Relaxed surfaces of Nb10Ge7 (P-31m)

Miller indices refer to the conventional cell with roughly a = 7.8 Å, c = 5.4 Å. A slab's termination, or an adsorbate's site, needn't be the most stable one. Unless it was free, the lattice is the bulk crystal's, which may come from another functional.

A (0001) slab with H added as an adsorbate (28 Ge, 1 H and 40 Nb atoms), relaxed in r2SCAN with the first 49 atoms held:
69
Lattice="7.8067 0 0 0 13.5215 0 0 0 25.5606" pbc="T T F"
Ge 7.052 0 5.961
Nb 7.715 4.397 6.33
Nb 7.715 9.125 6.33
Ge 0.741 6.761 7.221
Ge 5.331 4.155 7.333
Ge 5.331 9.366 7.333
Ge 1.627 2.773 7.405
Ge 1.627 10.748 7.405
Ge 4.75 0 7.457
Nb 6.87 1.891 7.656
Nb 6.87 11.63 7.656
Nb 1.656 0 7.847
Nb 2.952 5.261 7.824
Nb 5.769 6.761 7.813
Nb 2.952 8.261 7.824
Nb 3.919 2.26 8.69
Nb 3.919 11.262 8.69
Nb 7.77 4.555 8.889
Nb 7.77 8.967 8.889
Nb 5.829 0 10.034
Nb 1.067 1.737 10.001
Nb 4.883 4.989 10.046
Nb 1.803 6.761 10.026
Nb 4.883 8.533 10.046
Nb 1.067 11.784 10.001
Ge 3.131 0 10.123
Ge 6.284 2.666 10.206
Ge 2.341 4.094 10.213
Ge 2.341 9.427 10.213
Ge 6.284 10.856 10.206
Ge 6.924 6.761 10.318
Nb 3.911 2.251 11.419
Nb 3.911 11.27 11.419
Ge 0.05 0 11.537
Ge 3.853 6.761 11.523
Nb 7.799 4.51 11.642
Nb 7.799 9.012 11.642
Ge 4.786 0 12.743
Ge 1.563 2.666 12.848
Ge 1.563 10.855 12.848
Ge 5.426 4.095 12.854
Ge 0.772 6.761 12.938
Ge 5.426 9.427 12.854
Nb 2.101 0 13.035
Nb 6.827 1.772 13.015
Nb 5.881 6.761 13.027
Nb 6.827 11.75 13.015
Nb 2.837 5.024 13.059
Nb 2.837 8.498 13.059
Nb 3.94 2.207 14.167
Nb 3.94 11.315 14.167
Nb 7.799 4.5 14.373
Nb 7.799 9.021 14.373
Nb 2.247 6.761 15.211
Nb 5.924 0 15.267
Nb 0.993 1.554 15.26
Nb 0.993 11.968 15.26
Nb 4.848 4.882 15.405
Nb 4.848 8.64 15.405
Ge 6.969 6.761 15.6
Ge 6.371 2.62 15.711
Ge 2.288 4.009 15.668
Ge 2.288 9.513 15.667
Ge 6.372 10.902 15.711
Ge 3.169 0 15.829
H 7.802 0 15.945
Nb 3.987 2.356 16.726
Nb 3.987 11.166 16.727
Ge 4.674 6.761 17.117

A (0001) slab with H added as an adsorbate (28 Ge, 1 H and 40 Nb atoms), relaxed in r2SCAN with the first 49 atoms held:
69
Lattice="7.8067 0 0 0 13.5215 0 0 0 25.5606" pbc="T T F"
Ge 7.052 0 5.961
Nb 7.715 4.397 6.33
Nb 7.715 9.125 6.33
Ge 0.741 6.761 7.221
Ge 5.331 4.155 7.333
Ge 5.331 9.366 7.333
Ge 1.627 2.773 7.405
Ge 1.627 10.748 7.405
Ge 4.75 0 7.457
Nb 6.87 1.891 7.656
Nb 6.87 11.63 7.656
Nb 1.656 0 7.847
Nb 2.952 5.261 7.824
Nb 5.769 6.761 7.813
Nb 2.952 8.261 7.824
Nb 3.919 2.26 8.69
Nb 3.919 11.262 8.69
Nb 7.77 4.555 8.889
Nb 7.77 8.967 8.889
Nb 5.829 0 10.034
Nb 1.067 1.737 10.001
Nb 4.883 4.989 10.046
Nb 1.803 6.761 10.026
Nb 4.883 8.533 10.046
Nb 1.067 11.784 10.001
Ge 3.131 0 10.123
Ge 6.284 2.666 10.206
Ge 2.341 4.094 10.213
Ge 2.341 9.427 10.213
Ge 6.284 10.856 10.206
Ge 6.924 6.761 10.318
Nb 3.911 2.251 11.419
Nb 3.911 11.27 11.419
Ge 0.05 0 11.537
Ge 3.853 6.761 11.523
Nb 7.799 4.51 11.642
Nb 7.799 9.012 11.642
Ge 4.786 0 12.743
Ge 1.563 2.666 12.848
Ge 1.563 10.855 12.848
Ge 5.426 4.095 12.854
Ge 0.772 6.761 12.938
Ge 5.426 9.427 12.854
Nb 2.101 0 13.035
Nb 6.827 1.772 13.015
Nb 5.881 6.761 13.027
Nb 6.827 11.75 13.015
Nb 2.837 5.024 13.059
Nb 2.837 8.498 13.059
Nb 3.952 2.202 14.178
Nb 3.938 11.309 14.168
Nb 7.766 4.503 14.371
Nb 7.797 9.003 14.374
Nb 0.985 1.473 15.243
Nb 2.275 6.735 15.205
Nb 0.95 11.992 15.242
Nb 5.932 13.501 15.247
Nb 4.855 8.655 15.38
Nb 4.808 4.818 15.523
Ge 2.249 3.959 15.634
Ge 6.92 6.749 15.622
Ge 6.407 2.56 15.69
Ge 2.284 9.508 15.658
Ge 6.381 10.905 15.727
Ge 3.159 13.478 15.828
Nb 4.015 2.348 16.729
Nb 3.991 11.136 16.726
Ge 4.575 6.849 17.133
H 4.631 4.084 17.276

A (0001) slab with H added as an adsorbate (28 Ge, 1 H and 40 Nb atoms), relaxed in r2SCAN with the first 49 atoms held:
69
Lattice="7.8067 0 0 0 13.5215 0 0 0 25.5606" pbc="T T F"
Ge 7.052 0 5.961
Nb 7.715 4.397 6.33
Nb 7.715 9.125 6.33
Ge 0.741 6.761 7.221
Ge 5.331 4.155 7.333
Ge 5.331 9.366 7.333
Ge 1.627 2.773 7.405
Ge 1.627 10.748 7.405
Ge 4.75 0 7.457
Nb 6.87 1.891 7.656
Nb 6.87 11.63 7.656
Nb 1.656 0 7.847
Nb 2.952 5.261 7.824
Nb 5.769 6.761 7.813
Nb 2.952 8.261 7.824
Nb 3.919 2.26 8.69
Nb 3.919 11.262 8.69
Nb 7.77 4.555 8.889
Nb 7.77 8.967 8.889
Nb 5.829 0 10.034
Nb 1.067 1.737 10.001
Nb 4.883 4.989 10.046
Nb 1.803 6.761 10.026
Nb 4.883 8.533 10.046
Nb 1.067 11.784 10.001
Ge 3.131 0 10.123
Ge 6.284 2.666 10.206
Ge 2.341 4.094 10.213
Ge 2.341 9.427 10.213
Ge 6.284 10.856 10.206
Ge 6.924 6.761 10.318
Nb 3.911 2.251 11.419
Nb 3.911 11.27 11.419
Ge 0.05 0 11.537
Ge 3.853 6.761 11.523
Nb 7.799 4.51 11.642
Nb 7.799 9.012 11.642
Ge 4.786 0 12.743
Ge 1.563 2.666 12.848
Ge 1.563 10.855 12.848
Ge 5.426 4.095 12.854
Ge 0.772 6.761 12.938
Ge 5.426 9.427 12.854
Nb 2.101 0 13.035
Nb 6.827 1.772 13.015
Nb 5.881 6.761 13.027
Nb 6.827 11.75 13.015
Nb 2.837 5.024 13.059
Nb 2.837 8.498 13.059
Nb 3.932 2.204 14.165
Nb 3.932 11.318 14.165
Nb 7.801 4.509 14.391
Nb 7.801 9.012 14.391
Nb 0.874 1.544 15.225
Nb 2.264 6.761 15.219
Nb 0.874 11.977 15.225
Nb 5.835 0 15.422
Nb 4.843 4.891 15.41
Nb 4.843 8.631 15.41
Ge 2.999 0 15.62
Ge 6.951 6.761 15.614
Ge 6.338 2.638 15.712
Ge 2.31 3.967 15.692
Ge 2.31 9.555 15.692
Ge 6.338 10.884 15.712
Nb 3.988 2.15 16.721
Nb 3.988 11.372 16.721
Ge 4.664 6.761 17.125
H 5.059 0 17.204

A (0001) slab with N added as an adsorbate (28 Ge, 1 N and 40 Nb atoms), relaxed in r2SCAN with the first 49 atoms held:
69
Lattice="7.8067 0 0 0 13.5215 0 0 0 25.5606" pbc="T T F"
Ge 7.052 0 5.961
Nb 7.715 4.397 6.33
Nb 7.715 9.125 6.33
Ge 0.741 6.761 7.221
Ge 5.331 4.155 7.333
Ge 5.331 9.366 7.333
Ge 1.627 2.773 7.405
Ge 1.627 10.748 7.405
Ge 4.75 0 7.457
Nb 6.87 1.891 7.656
Nb 6.87 11.63 7.656
Nb 1.656 0 7.847
Nb 2.952 5.261 7.824
Nb 5.769 6.761 7.813
Nb 2.952 8.261 7.824
Nb 3.919 2.26 8.69
Nb 3.919 11.262 8.69
Nb 7.77 4.555 8.889
Nb 7.77 8.967 8.889
Nb 5.829 0 10.034
Nb 1.067 1.737 10.001
Nb 4.883 4.989 10.046
Nb 1.803 6.761 10.026
Nb 4.883 8.533 10.046
Nb 1.067 11.784 10.001
Ge 3.131 0 10.123
Ge 6.284 2.666 10.206
Ge 2.341 4.094 10.213
Ge 2.341 9.427 10.213
Ge 6.284 10.856 10.206
Ge 6.924 6.761 10.318
Nb 3.911 2.251 11.419
Nb 3.911 11.27 11.419
Ge 0.05 0 11.537
Ge 3.853 6.761 11.523
Nb 7.799 4.51 11.642
Nb 7.799 9.012 11.642
Ge 4.786 0 12.743
Ge 1.563 2.666 12.848
Ge 1.563 10.855 12.848
Ge 5.426 4.095 12.854
Ge 0.772 6.761 12.938
Ge 5.426 9.427 12.854
Nb 2.101 0 13.035
Nb 6.827 1.772 13.015
Nb 5.881 6.761 13.027
Nb 6.827 11.75 13.015
Nb 2.837 5.024 13.059
Nb 2.837 8.498 13.059
Nb 3.93 2.223 14.147
Nb 3.93 11.298 14.147
Nb 7.798 4.523 14.369
Nb 7.798 8.998 14.369
Nb 2.228 6.761 15.212
Nb 6.047 0 15.341
Nb 0.98 1.549 15.321
Nb 0.98 11.973 15.321
Nb 4.828 4.946 15.387
Nb 4.828 8.576 15.387
Ge 6.958 6.761 15.611
Ge 3.262 0 15.75
Ge 6.308 2.709 15.659
Ge 2.285 4.036 15.68
Ge 2.285 9.485 15.68
Ge 6.308 10.813 15.659
N 0.05 0 16.146
Nb 3.975 2.351 16.705
Nb 3.975 11.17 16.705
Ge 4.671 6.761 17.168

A (0001) slab (28 Ge and 40 Nb atoms), relaxed in HSE06+D4 with the first 49 atoms held:
68
Lattice="7.8067 0 0 0 13.5215 0 0 0 25.5606" pbc="T T F"
Ge 7.052 0 5.961
Nb 7.715 4.397 6.33
Nb 7.715 9.125 6.33
Ge 0.741 6.761 7.221
Ge 5.331 4.155 7.333
Ge 5.331 9.366 7.333
Ge 1.627 2.773 7.405
Ge 1.627 10.748 7.405
Ge 4.75 0 7.457
Nb 6.87 1.891 7.656
Nb 6.87 11.63 7.656
Nb 1.656 0 7.847
Nb 2.952 5.261 7.824
Nb 5.769 6.761 7.813
Nb 2.952 8.261 7.824
Nb 3.919 2.26 8.69
Nb 3.919 11.262 8.69
Nb 7.77 4.555 8.889
Nb 7.77 8.967 8.889
Nb 5.829 0 10.034
Nb 1.067 1.737 10.001
Nb 4.883 4.989 10.046
Nb 1.803 6.761 10.026
Nb 4.883 8.533 10.046
Nb 1.067 11.784 10.001
Ge 3.131 0 10.123
Ge 6.284 2.666 10.206
Ge 2.341 4.094 10.213
Ge 2.341 9.427 10.213
Ge 6.284 10.856 10.206
Ge 6.924 6.761 10.318
Nb 3.911 2.251 11.419
Nb 3.911 11.27 11.419
Ge 0.05 0 11.537
Ge 3.853 6.761 11.523
Nb 7.799 4.51 11.642
Nb 7.799 9.012 11.642
Ge 4.786 0 12.743
Ge 1.563 2.666 12.848
Ge 1.563 10.855 12.848
Ge 5.426 4.095 12.854
Ge 0.772 6.761 12.938
Ge 5.426 9.427 12.854
Nb 2.101 0 13.035
Nb 6.827 1.772 13.015
Nb 5.881 6.761 13.027
Nb 6.827 11.75 13.015
Nb 2.837 5.024 13.059
Nb 2.837 8.498 13.059
Nb 3.943 2.206 14.141
Nb 3.943 11.315 14.141
Nb 7.791 4.498 14.335
Nb 7.791 9.023 14.335
Nb 5.94 0 15.219
Nb 0.941 1.496 15.203
Nb 2.25 6.761 15.175
Nb 0.941 12.026 15.203
Nb 4.842 4.869 15.376
Nb 4.842 8.653 15.376
Ge 2.282 3.976 15.598
Ge 6.984 6.761 15.552
Ge 2.282 9.546 15.598
Ge 6.372 2.607 15.678
Ge 6.372 10.914 15.678
Ge 3.162 0 15.765
Nb 3.996 2.359 16.684
Nb 3.996 11.162 16.684
Ge 4.642 6.761 17.055

A (0001) slab with H added as an adsorbate (28 Ge, 1 H and 40 Nb atoms), relaxed in HSE06+D4 with the first 49 atoms held:
69
Lattice="7.8067 0 0 0 13.5215 0 0 0 25.5606" pbc="T T F"
Ge 7.052 0 5.961
Nb 7.715 4.397 6.33
Nb 7.715 9.125 6.33
Ge 0.741 6.761 7.221
Ge 5.331 4.155 7.333
Ge 5.331 9.366 7.333
Ge 1.627 2.773 7.405
Ge 1.627 10.748 7.405
Ge 4.75 0 7.457
Nb 6.87 1.891 7.656
Nb 6.87 11.63 7.656
Nb 1.656 0 7.847
Nb 2.952 5.261 7.824
Nb 5.769 6.761 7.813
Nb 2.952 8.261 7.824
Nb 3.919 2.26 8.69
Nb 3.919 11.262 8.69
Nb 7.77 4.555 8.889
Nb 7.77 8.967 8.889
Nb 5.829 0 10.034
Nb 1.067 1.737 10.001
Nb 4.883 4.989 10.046
Nb 1.803 6.761 10.026
Nb 4.883 8.533 10.046
Nb 1.067 11.784 10.001
Ge 3.131 0 10.123
Ge 6.284 2.666 10.206
Ge 2.341 4.094 10.213
Ge 2.341 9.427 10.213
Ge 6.284 10.856 10.206
Ge 6.924 6.761 10.318
Nb 3.911 2.251 11.419
Nb 3.911 11.27 11.419
Ge 0.05 0 11.537
Ge 3.853 6.761 11.523
Nb 7.799 4.51 11.642
Nb 7.799 9.012 11.642
Ge 4.786 0 12.743
Ge 1.563 2.666 12.848
Ge 1.563 10.855 12.848
Ge 5.426 4.095 12.854
Ge 0.772 6.761 12.938
Ge 5.426 9.427 12.854
Nb 2.101 0 13.035
Nb 6.827 1.772 13.015
Nb 5.881 6.761 13.027
Nb 6.827 11.75 13.015
Nb 2.837 5.024 13.059
Nb 2.837 8.498 13.059
Nb 3.938 2.207 14.138
Nb 3.938 11.315 14.138
Nb 7.796 4.496 14.336
Nb 7.796 9.026 14.336
Nb 5.916 0 15.239
Nb 0.977 1.54 15.221
Nb 2.251 6.761 15.175
Nb 0.977 11.982 15.22
Nb 4.846 4.878 15.377
Nb 4.846 8.643 15.376
Ge 2.291 3.992 15.605
Ge 6.992 6.761 15.55
Ge 2.291 9.53 15.605
Ge 6.362 2.622 15.663
Ge 6.363 10.9 15.663
Ge 3.164 0 15.767
H 7.78 0 15.89
Nb 3.988 2.355 16.683
Nb 3.989 11.168 16.683
Ge 4.662 6.761 17.069

A (0001) slab with N added as an adsorbate (28 Ge, 1 N and 40 Nb atoms), relaxed in HSE06+D4 with the first 49 atoms held:
69
Lattice="7.8067 0 0 0 13.5215 0 0 0 25.5606" pbc="T T F"
Ge 7.052 0 5.961
Nb 7.715 4.397 6.33
Nb 7.715 9.125 6.33
Ge 0.741 6.761 7.221
Ge 5.331 4.155 7.333
Ge 5.331 9.366 7.333
Ge 1.627 2.773 7.405
Ge 1.627 10.748 7.405
Ge 4.75 0 7.457
Nb 6.87 1.891 7.656
Nb 6.87 11.63 7.656
Nb 1.656 0 7.847
Nb 2.952 5.261 7.824
Nb 5.769 6.761 7.813
Nb 2.952 8.261 7.824
Nb 3.919 2.26 8.69
Nb 3.919 11.262 8.69
Nb 7.77 4.555 8.889
Nb 7.77 8.967 8.889
Nb 5.829 0 10.034
Nb 1.067 1.737 10.001
Nb 4.883 4.989 10.046
Nb 1.803 6.761 10.026
Nb 4.883 8.533 10.046
Nb 1.067 11.784 10.001
Ge 3.131 0 10.123
Ge 6.284 2.666 10.206
Ge 2.341 4.094 10.213
Ge 2.341 9.427 10.213
Ge 6.284 10.856 10.206
Ge 6.924 6.761 10.318
Nb 3.911 2.251 11.419
Nb 3.911 11.27 11.419
Ge 0.05 0 11.537
Ge 3.853 6.761 11.523
Nb 7.799 4.51 11.642
Nb 7.799 9.012 11.642
Ge 4.786 0 12.743
Ge 1.563 2.666 12.848
Ge 1.563 10.855 12.848
Ge 5.426 4.095 12.854
Ge 0.772 6.761 12.938
Ge 5.426 9.427 12.854
Nb 2.101 0 13.035
Nb 6.827 1.772 13.015
Nb 5.881 6.761 13.027
Nb 6.827 11.75 13.015
Nb 2.837 5.024 13.059
Nb 2.837 8.498 13.059
Nb 3.929 2.221 14.116
Nb 3.929 11.301 14.116
Nb 7.791 4.52 14.333
Nb 7.791 9.001 14.333
Nb 2.229 6.761 15.175
Nb 6.052 0 15.297
Nb 0.969 1.538 15.282
Nb 0.969 11.984 15.282
Nb 4.826 4.939 15.359
Nb 4.826 8.582 15.359
Ge 6.297 2.706 15.612
Ge 2.284 4.021 15.613
Ge 6.971 6.761 15.566
Ge 2.284 9.501 15.613
Ge 6.297 10.816 15.612
Ge 3.266 0 15.689
N 0.046 0 16.087
Nb 3.976 2.356 16.66
Nb 3.976 11.166 16.66
Ge 4.645 6.761 17.105
